Monoclinic CaNaAuGeS4 from first principles

This crystal was derived from CaAg2GeS4 (I222; itself a constructed crystal) by replacing 50% of the Ag by Au in an ordered pattern, then replacing Ag by Na.

Method
The geometry is from PBEsol (GPAW, 550 eV cutoff) under symmetry constraints. Single-point runs followed with the hybrid HSE06 (VASP). Values from the machine-learned potential PET-OMAD-S+D3(BJ) follow a separate relaxation.

Computing times, on virtual CPUs of a shared Intel Xeon server
Method | k-points | One run
PBEsol (GPAW) | 5×5×5 | 3.5 min on 2 CPUs
r2SCAN (GPAW) | 5×5×5 | 6.4 min on 4 CPUs
HSE06 (VASP) | 3×3×3 | not given
PET-OMAD-S+D3(BJ) | n/a | under 1 s on 1 CPU
One run is the wall time to compute the 8-atom cell from scratch, at fixed geometry with those k-points, plus any analysis of its bands, orbitals and charges, which differs between methods. Semilocal runs correct the energies, forces and stresses of HSE06 (VASP) for a coarse k-mesh, and a single run's time leaves them out.

The formation energy's elemental references include the S8 molecule. The HSE06 k-mesh is coarse, which can put its gap about 0.05 eV off.

Structure
data_CaNaAuGeS4
_symmetry_space_group_name_H-M 'C2'
_symmetry_Int_Tables_number 5
_cell_length_a 9.319
_cell_length_b 6.994
_cell_length_c 6.93
_cell_angle_alpha 90
_cell_angle_beta 125.67
_cell_angle_gamma 90
loop_
_atom_site_label
_atom_site_fract_x
_atom_site_fract_y
_atom_site_fract_z
S1 0.1823 0.3164 0.485
S2 0.3481 0.1957 0.1708
Ca1 0 0.0011 0.5
Ge1 0 0.5036 0.5
Au1 0 0.6988 0
Na1 0 0.2722 0

Properties
Property | PBEsol | HSE06 | PET-OMAD-S+D3(BJ)
Band gap (eV) | 1.55 | 2.64 | n/a
Formation energy (eV/atom) | −0.890 | n/a | −0.974
Volume per atom (Å³) | 22.94 | n/a | 21.47
Harmonic-mean electron mass (m_e) | n/a | 0.587 | n/a
Harmonic-mean hole mass (m_e) | 0.88 | 0.84 | n/a

In PBEsol the gap is direct; the valence edge is mainly S p and Au d; the conduction edge is mainly Ge s and S p. The hybrid MN12-SX in the program VASP has no result, as it failed a test of convergence.

Stability
At 0 K, PET-OMAD-S+D3(BJ) finds almost no stiffness against one strain.